Relaxed structures from a DFT study of interstitial H in amorphous In-Ga-Zn oxide (In:Ga:Zn = 2:1:1)

They can include metastable forms and reference structures, such as a clean host or a free molecule. Learned potentials proposed many of the starting structures, and made any amorphous part.

A periodic cell (Ga18HIn36O99Zn18, charge -1), relaxed in HSE06:
172
Lattice="12.999 0 0 0 12.999 0 0 0 12.999" pbc="T T T"
O 7.667 7.291 0.004
O 4.32 7.532 0.016
O 5.567 9.949 0.033
Zn 0.84 1.086 0.11
In 7.511 9.332 0.055
In 6.531 0.429 0.197
In 10.238 4.555 0.186
O 9.564 9.536 0.375
O 0.676 10.274 0.446
O 7.869 11.809 0.415
O 1.378 2.874 0.474
In 3.465 2.485 0.717
O 8.334 4.894 0.742
In 0.535 4.711 0.789
O 10.824 12.296 0.822
In 6.548 3.63 0.935
In 2.343 11.672 0.881
In 10.505 1.317 0.987
In 0.059 8.185 1.09
O 4.597 4.291 1.172
O 5.352 1.605 1.387
O 11.592 3.309 1.429
O 12.308 6.236 1.534
Ga 8.064 6.532 1.612
O 0.697 12.807 1.688
O 8.484 1.023 1.781
Zn 3.767 8.011 1.797
Zn 5.496 10.746 1.801
In 12.261 11.226 1.867
O 1.884 7.781 1.996
O 3.823 11.783 2.236
Ga 8.308 12.166 2.209
O 11.796 9.235 2.312
O 9.675 6.931 2.375
O 7.56 9.032 2.36
In 9.701 9.09 2.419
O 1.615 4.843 2.692
O 2.966 1.931 2.811
O 6.575 12.046 2.829
O 7.387 3.753 2.871
O 6.688 6.502 2.851
O 4.812 9.165 2.936
Zn 4.737 0.717 3.091
O 10.963 1.278 3.079
O 9.582 11.23 3.127
Zn 1.404 0.717 3.216
Ga 11.816 2.898 3.224
In 11.342 6.241 3.387
Ga 1.739 6.58 3.391
Ga 6.338 8.266 3.535
In 8.11 1.993 3.61
Ga 2.085 3.359 3.642
Zn 3.728 10.782 3.901
O 0.443 2.398 3.988
O 12.444 11.309 4.044
O 11.149 4.325 4.084
Ga 7.065 5.111 4.05
O 0.144 6.87 4.242
O 3.277 6.861 4.319
O 6.182 1.5 4.391
In 10.79 12.736 4.464
O 9.866 8.832 4.569
O 8.631 0.193 4.707
O 1.917 12.774 4.74
O 4.513 12.342 4.796
O 2.553 9.72 4.919
Zn 11.514 9.775 5.03
Zn 8.916 10.528 4.962
In 6.55 12.428 5.05
O 2.746 3.772 5.241
O 5.717 4.68 5.177
O 9.099 2.839 5.27
Zn 3.878 5.329 5.347
O 8.296 5.79 5.275
O 5.979 7.902 5.314
O 7.108 10.432 5.377
In 1.086 11.057 5.503
Zn 5.553 2.766 5.747
O 10.96 6.448 5.778
Zn 9.257 7.462 5.8
In 3.746 8.279 5.906
Ga 3.257 0.091 6.006
Zn 0.075 1.975 5.968
In 10.233 4.435 6.001
Ga 12.704 7.072 6.024
O 10.421 11.245 5.965
O 11.715 0.613 6.124
O 12.735 8.894 6.219
Zn 6.737 6.439 6.448
In 8.505 1.351 6.531
O 4.336 1.376 6.771
H 4.48 3.757 6.92
Ga 6.716 9.437 6.859
O 1.586 1.378 6.982
Zn 2.842 2.842 6.969
O 3.81 6.452 7.044
O 11.989 3.363 7.061
O 7.08 12.846 7.097
O 0.719 6.153 7.182
O 2.693 11.758 7.154
O 6.915 2.52 7.278
O 8.02 8.101 7.261
O 4.944 9.395 7.264
O 0.051 11.388 7.316
Ga 11.309 12.182 7.391
O 9.184 4.487 7.802
O 2.365 8.823 7.846
O 9.803 0.549 7.894
Zn 0.543 9.518 7.893
O 6.436 5.488 8.081
Zn 11.284 1.912 8.192
Ga 7.452 3.995 8.182
In 5.675 0.962 8.425
In 4.512 4.792 8.416
O 2.415 4.153 8.457
In 0.141 4.603 8.474
In 2.296 6.843 8.483
O 7.323 10.337 8.537
In 3.63 10.419 8.539
In 1.318 12.871 8.462
O 10.357 11.017 8.676
In 8.497 12.09 8.66
O 12.237 0.28 9.024
O 11.326 5.404 9.236
O 4.787 12.093 9.236
O 4.99 2.813 9.359
In 8.358 8.694 9.386
Ga 9.744 4.487 9.592
O 12.903 9.215 9.645
O 7.324 0.408 9.802
O 2.511 0.963 9.814
O 10.457 2.726 9.807
Ga 11.248 9.906 9.821
O 1.984 11.295 9.839
O 7.918 3.621 9.943
O 3.947 6.217 9.912
O 0.834 6.3 9.889
Zn 5.316 7.52 9.925
O 0.481 3.167 9.966
O 10.283 8.362 10.066
In 2.558 2.947 10.188
O 7.16 7.296 10.274
O 4.887 9.408 10.306
In 6.23 11.144 10.508
In 11.576 6.746 10.729
Ga 11.587 12.859 10.697
In 8.653 1.81 10.829
Zn 5.857 3.258 10.996
In 3.445 12.573 11.01
O 9.757 12.968 10.992
O 8.05 10.23 11.088
O 9.453 5.57 11.197
O 2.438 8.439 11.203
O 11.691 11.066 11.235
In 11.965 2.93 11.269
In 1.046 10.013 11.275
Ga 1.48 6.928 11.473
Ga 7.668 6.076 11.598
O 3.81 3.396 11.753
O 5.381 12.531 11.801
O 6.181 5.005 11.907
O 12.325 1.002 11.957
O 12.852 7.762 12.05
Ga 4.085 9.147 12.03
O 11.999 4.851 12.123
O 3.056 10.739 12.198
O 7.046 2.25 12.281
In 9.682 11.298 12.32
O 9.986 2.579 12.414
In 4.141 5.478 12.495
O 2.031 5.672 12.628
O 2.699 0.508 12.81

A periodic cell (Ga18HIn36O99Zn18, charge +1), relaxed in r2SCAN:
172
Lattice="12.999 0 0 0 12.999 0 0 0 12.999" pbc="T T T"
O 7.587 7.268 0.003
In 7.478 9.318 0.022
O 5.542 9.991 0.046
Zn 0.849 1.118 0.129
In 6.589 0.448 0.186
In 10.152 4.644 0.292
O 9.565 9.473 0.342
O 7.864 11.744 0.385
O 0.71 10.295 0.518
In 3.451 2.561 0.577
In 0.542 4.718 0.788
O 10.783 12.242 0.848
In 10.549 1.294 0.94
In 6.47 3.712 0.891
O 8.27 4.875 0.958
In 2.408 11.737 0.953
O 4.488 4.362 1.057
In 0.109 8.208 1.131
O 5.337 1.669 1.281
O 11.723 3.356 1.42
O 12.392 6.27 1.583
O 8.475 0.969 1.719
Ga 7.965 6.607 1.68
O 0.724 12.882 1.704
Zn 3.807 8.009 1.762
Zn 5.497 10.767 1.783
In 12.305 11.248 1.852
O 1.941 7.792 2.041
Ga 8.355 12.101 2.159
O 9.718 6.849 2.253
O 7.598 8.797 2.351
In 9.733 9.017 2.373
O 11.844 9.243 2.433
O 3.876 11.896 2.385
O 2.9 1.956 2.685
O 1.655 4.798 2.714
O 6.634 11.939 2.814
Zn 4.654 0.784 2.896
O 7.059 3.658 2.942
O 6.575 6.448 2.931
O 4.843 9.16 2.928
O 11.049 1.249 3.006
O 9.583 11.14 3.127
Ga 11.843 2.9 3.216
Zn 1.404 0.709 3.3
In 11.342 6.228 3.4
Ga 1.756 6.562 3.4
In 7.959 1.937 3.52
Ga 6.323 8.231 3.607
Ga 2.158 3.345 3.698
Zn 3.839 10.641 3.934
O 0.478 2.433 4.047
O 12.549 11.364 4.021
O 11.177 4.304 4.117
Ga 6.934 5.047 4.117
O 5.981 1.289 4.284
O 0.156 6.854 4.255
In 10.723 12.665 4.32
O 3.258 6.786 4.406
O 9.956 8.739 4.527
O 8.612 0.181 4.604
Zn 11.665 9.689 4.733
O 2.038 12.77 4.795
O 2.591 9.61 4.927
Zn 8.995 10.373 5.037
In 6.615 12.283 4.979
O 9.095 2.794 5.094
O 2.928 3.568 5.321
O 5.635 4.561 5.326
O 8.252 5.769 5.255
O 4.66 11.787 5.254
Zn 3.828 5.275 5.423
O 5.919 7.868 5.396
O 7.17 10.26 5.358
In 1.181 10.978 5.516
Zn 5.442 2.639 5.588
H 12.8 0.171 5.71
O 10.949 6.424 5.803
Zn 9.287 7.455 5.823
O 11.936 0.57 5.902
O 10.474 11.249 5.887
Zn 0.016 2.35 5.995
In 10.064 4.445 5.957
Ga 12.691 7.081 6.021
In 3.74 8.192 6.005
Ga 3.438 12.909 6.021
O 12.755 8.922 6.154
In 8.557 1.353 6.442
Zn 6.8 6.421 6.532
O 4.264 1.4 6.758
Ga 6.707 9.352 6.886
O 7.177 12.796 7.024
O 1.298 1.466 7.087
O 6.884 2.44 7.053
Zn 2.73 2.698 7.11
O 11.825 3.409 7.096
O 3.732 6.327 7.132
O 0.703 6.148 7.187
O 2.655 11.746 7.221
O 8.058 8.039 7.265
O 0.049 11.429 7.28
Ga 11.292 12.084 7.38
O 5.032 9.014 7.634
O 9.955 0.518 7.726
O 9.028 4.318 7.763
O 2.353 8.837 7.814
Zn 0.507 9.531 7.853
O 6.373 5.426 8.073
Ga 7.241 3.814 8.222
In 5.747 0.934 8.325
Zn 11.34 1.938 8.334
O 2.563 4.034 8.522
In 12.923 4.732 8.492
O 7.331 10.344 8.495
In 1.301 12.915 8.498
In 4.476 4.868 8.612
In 2.233 6.883 8.553
In 3.62 10.42 8.597
In 8.543 12.092 8.587
O 10.359 10.963 8.658
O 12.223 0.272 9.065
O 5.404 2.972 9.109
O 11.135 5.523 9.229
O 4.798 12.159 9.165
In 8.367 8.72 9.393
Ga 9.616 4.486 9.547
Zn 5.263 7.795 9.543
O 12.942 9.239 9.614
O 7.377 0.408 9.735
O 2.521 1.065 9.822
Ga 11.282 9.895 9.837
O 10.418 2.747 9.852
O 0.264 3.19 9.86
O 0.796 6.238 9.913
O 1.987 11.36 9.881
O 7.907 3.622 9.966
O 3.95 6.392 9.986
O 7.043 7.382 10.204
O 10.26 8.411 10.155
O 4.82 9.566 10.329
In 2.249 3.01 10.392
In 6.259 11.224 10.464
Ga 11.599 12.876 10.746
In 8.657 1.821 10.86
In 11.366 6.731 10.886
Zn 5.88 3.257 10.957
In 3.455 12.635 11.008
O 9.765 12.966 11.009
O 8.047 10.24 11.067
O 9.353 5.613 11.229
O 2.38 8.489 11.195
In 1.013 10.086 11.311
O 11.749 11.07 11.251
In 11.892 2.996 11.37
Ga 7.562 6.166 11.517
Ga 1.377 6.992 11.482
O 3.884 3.436 11.56
O 5.4 12.594 11.77
O 6.173 5.01 11.885
O 12.262 1.032 12.047
Ga 4.055 9.189 12.027
O 12.772 7.833 12.067
O 7.049 2.269 12.249
O 11.898 4.95 12.162
O 3.045 10.797 12.249
In 4.122 5.584 12.332
In 9.683 11.25 12.293
O 9.962 2.65 12.483
O 2.001 5.729 12.604
O 2.723 0.562 12.833
O 1.361 2.971 12.94
O 4.326 7.587 12.986

A periodic cell (Ga18HIn36O99Zn18, charge +1), relaxed in HSE06:
172
Lattice="12.999 0 0 0 12.999 0 0 0 12.999" pbc="T T T"
In 7.484 9.292 0.048
O 5.556 9.966 0.002
Zn 0.83 1.086 0.131
O 7.628 7.25 0.051
In 6.53 0.433 0.182
O 1.367 2.921 0.209
In 10.188 4.511 0.261
O 9.535 9.51 0.355
O 0.701 10.272 0.449
O 7.863 11.812 0.394
In 3.443 2.496 0.648
In 0.551 4.714 0.803
O 10.832 12.267 0.804
In 6.479 3.652 0.938
O 8.303 4.835 0.864
In 2.362 11.7 0.879
In 10.524 1.284 1.006
O 4.511 4.299 1.086
In 0.084 8.177 1.081
O 5.326 1.614 1.342
O 11.627 3.312 1.45
O 12.357 6.237 1.558
Ga 8.022 6.504 1.673
Zn 3.772 8.002 1.739
O 0.712 12.824 1.697
O 8.501 1.001 1.781
Zn 5.501 10.728 1.768
In 12.289 11.206 1.831
O 1.903 7.776 2.017
Ga 8.303 12.141 2.185
O 11.798 9.222 2.297
O 3.835 11.803 2.252
O 9.678 6.891 2.354
O 7.561 8.959 2.369
In 9.704 9.047 2.388
O 1.659 4.824 2.723
O 2.921 1.93 2.759
O 6.575 11.998 2.805
O 7.191 3.719 2.937
O 6.633 6.463 2.906
O 4.815 9.14 2.911
Zn 4.713 0.658 2.996
O 11.057 1.24 3.057
O 9.572 11.187 3.103
Ga 11.815 2.905 3.246
Zn 1.385 0.725 3.254
In 11.34 6.219 3.377
Ga 1.729 6.579 3.406
In 8.043 1.98 3.565
Ga 6.325 8.24 3.563
Ga 2.148 3.355 3.687
Zn 3.796 10.688 3.867
O 0.46 2.47 4.037
O 12.486 11.29 4.013
O 11.142 4.323 4.118
Ga 6.944 5.08 4.13
O 0.121 6.857 4.245
O 6.125 1.386 4.311
In 10.74 12.659 4.345
O 3.211 6.831 4.43
O 8.631 0.164 4.645
O 9.893 8.803 4.55
O 4.522 12.232 4.832
O 1.834 12.844 4.848
O 2.595 9.685 4.909
Zn 11.559 9.74 4.94
Zn 8.935 10.467 4.966
In 6.572 12.363 5.001
O 9.148 2.773 5.164
O 2.879 3.646 5.311
O 5.624 4.577 5.296
O 8.247 5.77 5.291
O 5.937 7.85 5.334
Zn 3.83 5.32 5.418
O 7.121 10.37 5.356
In 1.139 10.982 5.478
Zn 5.502 2.665 5.62
H 12.84 0.181 5.716
O 10.928 6.438 5.823
Zn 9.256 7.47 5.806
O 11.966 0.55 5.921
In 3.768 8.255 5.947
O 10.457 11.253 5.915
Ga 3.317 0.035 5.971
Zn 0.037 2.342 5.993
In 10.071 4.462 5.976
Ga 12.676 7.06 6.019
O 12.752 8.889 6.193
In 8.533 1.328 6.463
Zn 6.785 6.477 6.542
O 4.278 1.438 6.748
Ga 6.722 9.466 6.893
O 1.343 1.483 7.088
O 6.91 2.453 7.108
Zn 2.751 2.744 7.058
O 11.853 3.411 7.106
O 3.819 6.391 7.142
O 7.132 12.799 7.051
O 0.711 6.114 7.155
O 2.694 11.792 7.167
O 8.008 8.098 7.271
O 4.952 9.388 7.295
O 0.061 11.4 7.265
Ga 11.305 12.082 7.406
O 9.937 0.504 7.726
O 9.066 4.332 7.79
O 2.372 8.828 7.818
Zn 0.535 9.52 7.872
O 6.414 5.421 8.07
In 5.734 0.942 8.348
Zn 11.317 1.921 8.293
Ga 7.293 3.826 8.254
O 2.642 4.058 8.476
In 12.937 4.739 8.501
In 2.268 6.865 8.481
In 3.629 10.444 8.539
O 7.34 10.363 8.536
In 1.313 12.905 8.462
In 4.534 4.879 8.595
In 8.545 12.114 8.647
O 10.35 10.961 8.666
O 12.221 0.24 9.015
O 5.401 2.973 9.153
O 4.812 12.138 9.19
O 11.171 5.511 9.274
In 8.345 8.718 9.407
Ga 9.66 4.461 9.562
O 12.927 9.246 9.625
O 7.381 0.462 9.728
O 2.554 1.039 9.772
O 10.452 2.729 9.845
O 0.887 6.218 9.85
Ga 11.259 9.876 9.845
O 1.994 11.349 9.828
O 0.358 3.225 9.871
O 7.949 3.626 9.995
Zn 5.3 7.6 9.989
O 3.949 6.277 10.058
O 10.239 8.387 10.137
In 2.356 2.991 10.282
O 7.14 7.312 10.284
O 4.835 9.468 10.293
In 6.225 11.16 10.494
Ga 11.591 12.842 10.706
In 8.66 1.808 10.872
In 11.313 6.706 10.931
Zn 5.863 3.244 11.001
In 3.453 12.628 10.984
O 9.752 12.935 10.951
O 8.018 10.224 11.091
O 2.365 8.464 11.225
O 11.709 11.054 11.242
In 11.945 2.944 11.319
O 9.405 5.57 11.272
In 1.034 10.075 11.263
Ga 1.387 6.943 11.443
O 3.851 3.378 11.616
Ga 7.622 6.088 11.614
O 5.391 12.573 11.753
O 12.346 1.002 11.927
O 6.169 4.996 11.921
O 12.762 7.732 12.042
Ga 4.035 9.178 12.019
O 11.93 4.857 12.161
O 3.049 10.787 12.18
O 7.044 2.25 12.283
In 9.664 11.276 12.309
In 4.102 5.513 12.392
O 9.992 2.547 12.455
O 1.993 5.697 12.596
O 2.7 0.532 12.797
O 4.321 7.558 12.964

A periodic cell (Ga18HIn36O99Zn18, charge +1), relaxed in r2SCAN:
172
Lattice="12.999 0 0 0 12.999 0 0 0 12.999" pbc="T T T"
O 5.533 9.996 0.044
Zn 0.834 1.16 0.135
In 6.615 0.431 0.19
O 9.568 9.434 0.286
O 7.868 11.692 0.372
O 0.73 10.314 0.507
In 3.521 2.559 0.608
In 10.228 4.775 0.571
O 8.213 4.965 0.744
In 6.524 3.701 0.834
In 0.542 4.761 0.769
In 10.527 1.274 0.882
In 2.42 11.768 0.927
O 10.767 12.215 0.861
O 4.558 4.375 1.081
In 0.131 8.216 1.105
O 5.368 1.646 1.303
O 11.799 3.417 1.436
O 12.409 6.293 1.627
Ga 7.894 6.648 1.61
O 8.456 0.927 1.677
O 0.722 12.893 1.68
Zn 3.818 8.031 1.767
Zn 5.49 10.758 1.785
In 12.309 11.237 1.838
O 1.952 7.787 2.034
O 9.74 6.697 2.089
Ga 8.386 12.063 2.144
O 7.635 8.683 2.331
In 9.763 8.962 2.3
O 11.849 9.227 2.385
O 3.883 11.896 2.373
O 2.899 1.958 2.658
O 1.673 4.826 2.671
O 6.66 11.9 2.804
Zn 4.681 0.747 2.907
O 7.243 3.67 2.855
O 6.543 6.414 2.905
O 4.856 9.165 2.945
O 11.016 1.267 2.956
O 9.602 11.08 3.099
Ga 11.839 2.893 3.22
Zn 1.376 0.694 3.287
In 11.328 6.29 3.446
Ga 1.748 6.579 3.407
In 7.998 1.908 3.502
Ga 2.075 3.328 3.589
Ga 6.32 8.195 3.608
O 0.466 2.399 4.046
Zn 3.816 10.67 3.957
O 12.567 11.338 3.991
O 11.13 4.318 4.055
Ga 6.959 5.007 4.071
O 6.022 1.271 4.271
O 0.166 6.845 4.287
In 10.797 12.677 4.332
O 3.243 6.786 4.426
O 10.001 8.619 4.439
O 8.645 0.148 4.564
O 2.131 12.793 4.733
Zn 11.657 9.683 4.785
O 2.542 9.664 4.949
Zn 9.009 10.303 4.932
In 6.645 12.244 4.958
O 9.074 2.795 5.118
O 2.868 3.608 5.236
O 5.602 4.452 5.195
O 8.223 5.752 5.236
O 7.186 10.203 5.306
O 4.677 11.809 5.261
Zn 3.908 5.311 5.441
O 5.886 7.84 5.388
In 1.152 11.111 5.506
Zn 5.509 2.577 5.625
O 10.957 6.377 5.802
Zn 9.29 7.404 5.803
O 10.472 11.154 5.834
H 2.366 3.176 5.947
O 11.731 0.555 5.984
In 10.169 4.373 5.962
In 3.698 8.219 6.006
Ga 3.451 12.951 6.031
Zn 0.025 1.973 6.059
Ga 12.694 7.042 6.061
O 12.685 8.869 6.21
In 8.637 1.287 6.416
Zn 6.811 6.439 6.514
O 4.346 1.384 6.789
Ga 6.714 9.336 6.86
O 7.223 12.748 6.994
O 1.556 1.497 7.086
O 6.95 2.396 7.083
O 11.901 3.331 7.087
O 3.721 6.311 7.135
O 0.737 6.098 7.184
O 8.06 8.007 7.23
O 2.655 11.777 7.218
O 0.046 11.427 7.295
Ga 11.292 12.144 7.256
O 5.023 9.035 7.604
O 9.064 4.436 7.736
O 9.891 0.516 7.847
O 2.361 8.845 7.817
Zn 0.511 9.532 7.827
O 6.304 5.348 7.97
Zn 3.067 2.244 8.11
Ga 7.329 3.855 8.098
In 5.86 0.884 8.316
Zn 11.28 1.939 8.337
In 0.019 4.636 8.488
O 7.337 10.298 8.463
In 1.248 12.905 8.484
In 4.429 4.863 8.648
In 2.218 6.891 8.557
In 3.623 10.447 8.583
O 10.413 11.001 8.607
In 8.561 12.02 8.576
O 2.48 4.053 8.719
O 12.254 0.362 9.124
O 5.126 2.833 9.075
O 11.22 5.448 9.213
O 4.789 12.186 9.162
In 8.388 8.685 9.374
Ga 9.605 4.546 9.528
Zn 5.241 7.837 9.509
O 12.985 9.299 9.617
O 7.385 0.307 9.765
O 2.525 1.213 9.789
Ga 11.315 9.942 9.794
O 10.333 2.774 9.851
O 7.796 3.559 9.867
O 0.76 6.284 9.914
O 1.997 11.447 9.891
O 0.193 3.195 9.997
O 3.936 6.436 9.967
O 7.009 7.386 10.133
O 10.309 8.435 10.086
O 4.819 9.603 10.316
In 6.264 11.254 10.462
In 2.11 3.122 10.705
In 11.405 6.736 10.816
Ga 11.601 12.941 10.777
In 8.627 1.84 10.852
Zn 5.85 3.24 10.861
O 9.297 5.701 11.026
O 8.069 10.261 11.02
In 3.466 12.707 10.973
O 9.778 0.041 11.111
O 2.392 8.522 11.187
O 11.742 11.116 11.234
In 1.034 10.127 11.307
In 11.727 3.087 11.414
Ga 7.541 6.168 11.466
Ga 1.397 7.022 11.465
O 3.915 3.429 11.622
O 6.14 5.01 11.772
O 5.39 12.604 11.784
Ga 4.056 9.213 12.016
O 12.203 1.109 12.119
O 12.792 7.846 12.057
O 7.011 2.253 12.207
O 11.824 5.039 12.214
O 3.053 10.833 12.224
In 9.705 11.239 12.275
In 4.159 5.594 12.356
O 2.011 5.692 12.526
O 9.907 2.759 12.567
O 2.704 0.598 12.793
O 1.41 3.005 12.932
O 7.499 7.308 12.927
O 4.298 7.604 12.985
In 7.476 9.35 12.965

A periodic cell (Ga18HIn36O99Zn18, charge +1), relaxed in HSE06:
172
Lattice="12.999 0 0 0 12.999 0 0 0 12.999" pbc="T T T"
O 7.599 7.266 0.007
In 7.491 9.305 0.043
Zn 0.835 1.109 0.097
In 6.563 0.431 0.191
In 10.229 4.55 0.295
O 9.543 9.481 0.346
O 0.713 10.291 0.437
O 7.862 11.772 0.404
In 3.51 2.503 0.695
In 0.53 4.725 0.697
O 8.317 4.888 0.792
O 10.83 12.238 0.819
In 6.542 3.654 0.939
In 2.38 11.723 0.856
In 10.529 1.253 0.972
In 0.045 8.179 1.018
O 4.58 4.317 1.133
O 5.337 1.572 1.389
O 11.712 3.296 1.417
O 12.293 6.228 1.48
Ga 7.996 6.548 1.643
O 0.716 12.853 1.655
O 8.487 0.969 1.754
Zn 3.741 8.037 1.758
Zn 5.491 10.688 1.777
In 12.306 11.202 1.838
O 1.863 7.783 1.955
O 3.848 11.797 2.242
Ga 8.312 12.118 2.197
O 9.663 6.89 2.321
O 11.801 9.213 2.263
O 7.55 8.89 2.351
In 9.709 9.045 2.388
O 1.578 4.881 2.611
O 2.815 2.098 2.713
O 6.566 11.982 2.816
O 7.326 3.698 2.904
O 6.614 6.419 2.879
O 4.796 9.149 2.927
Zn 4.922 0.499 3.009
O 10.983 1.247 3.041
O 9.57 11.154 3.104
Zn 1.397 0.767 3.201
Ga 11.777 2.889 3.235
In 11.321 6.222 3.332
Ga 1.691 6.619 3.358
Ga 6.29 8.196 3.547
In 8.133 1.947 3.574
Ga 1.968 3.437 3.626
Zn 3.743 10.783 3.915
O 0.404 2.439 4.043
O 11.081 4.325 4.049
O 12.482 11.265 4.009
Ga 6.965 5.036 4.1
O 0.094 6.822 4.227
O 6.227 1.362 4.335
O 3.183 6.866 4.369
In 10.813 12.674 4.415
O 9.916 8.75 4.537
O 8.665 0.116 4.657
O 1.973 12.805 4.682
O 2.549 9.731 4.918
Zn 8.953 10.437 4.947
O 4.552 12.308 4.861
Zn 11.568 9.704 5.011
O 5.562 4.44 5.139
In 6.607 12.331 5.059
O 9.179 2.743 5.201
O 2.518 3.981 5.319
Zn 3.957 5.408 5.332
O 8.207 5.746 5.293
O 5.865 7.772 5.295
O 7.131 10.323 5.346
In 1.113 11.112 5.463
Zn 5.591 2.593 5.671
H 1.813 4.442 5.805
O 10.925 6.367 5.847
Zn 9.264 7.418 5.784
In 3.747 8.291 5.917
O 10.456 11.177 5.922
Ga 3.263 0.132 5.992
Zn 0.069 1.956 6.014
In 10.152 4.394 5.991
Ga 12.672 6.97 6.022
O 11.754 0.544 6.068
O 12.698 8.774 6.256
In 8.608 1.26 6.476
Zn 6.797 6.515 6.544
O 4.34 1.459 6.803
Ga 6.753 9.493 6.925
O 1.608 1.296 6.964
O 0.793 5.955 7.043
O 6.985 2.407 7.133
O 11.965 3.325 7.077
O 3.819 6.354 7.092
O 2.721 11.781 7.143
O 7.17 12.751 7.087
O 8.007 8.085 7.252
O 4.975 9.382 7.276
O 0.069 11.351 7.275
Ga 11.318 12.133 7.34
O 9.086 4.369 7.78
O 2.404 8.81 7.8
Zn 0.556 9.478 7.835
O 9.869 0.496 7.881
Zn 2.926 2.308 7.924
O 6.364 5.361 7.982
Zn 11.292 1.894 8.246
Ga 7.328 3.833 8.215
In 5.824 0.908 8.365
In 2.284 6.836 8.431
In 0 4.653 8.477
In 3.659 10.45 8.516
In 1.281 12.824 8.451
In 4.501 4.844 8.604
O 7.357 10.342 8.553
O 2.593 4.032 8.689
O 10.403 10.979 8.661
In 8.58 12.071 8.738
O 12.262 0.263 9.042
O 5.365 2.929 9.138
O 11.222 5.456 9.229
O 4.814 12.147 9.205
In 8.374 8.701 9.407
Ga 9.67 4.466 9.551
O 12.987 9.284 9.621
O 2.578 1.198 9.707
O 7.367 0.402 9.806
O 10.413 2.709 9.821
O 0.856 6.264 9.782
Ga 11.304 9.882 9.814
O 2.029 11.415 9.848
O 0.316 3.182 9.909
Zn 5.311 7.615 9.946
O 7.926 3.615 9.971
O 3.943 6.315 10.003
O 10.287 8.382 10.089
O 7.149 7.288 10.228
O 4.848 9.479 10.283
In 6.22 11.171 10.542
In 2.21 3.079 10.667
Ga 11.591 12.831 10.701
In 8.656 1.807 10.864
In 11.362 6.689 10.852
In 3.469 12.706 10.94
Zn 5.882 3.244 10.976
O 9.756 12.931 10.977
O 8.036 10.23 11.081
O 9.42 5.583 11.204
O 2.387 8.486 11.214
O 11.719 11.046 11.242
In 11.868 2.919 11.312
In 1.063 10.104 11.265
Ga 1.429 6.955 11.376
Ga 7.643 6.087 11.585
O 3.941 3.366 11.697
O 5.378 12.599 11.778
O 6.179 5.008 11.885
O 12.293 0.99 11.97
O 12.794 7.707 11.994
Ga 4.043 9.19 12.012
O 11.922 4.851 12.119
O 3.066 10.812 12.162
O 7.05 2.257 12.295
In 9.685 11.252 12.316
In 4.16 5.529 12.441
O 9.973 2.575 12.474
O 2.024 5.641 12.47
O 2.708 0.566 12.767
O 1.399 2.961 12.907
O 4.303 7.574 12.987
O 5.562 9.979 12.981
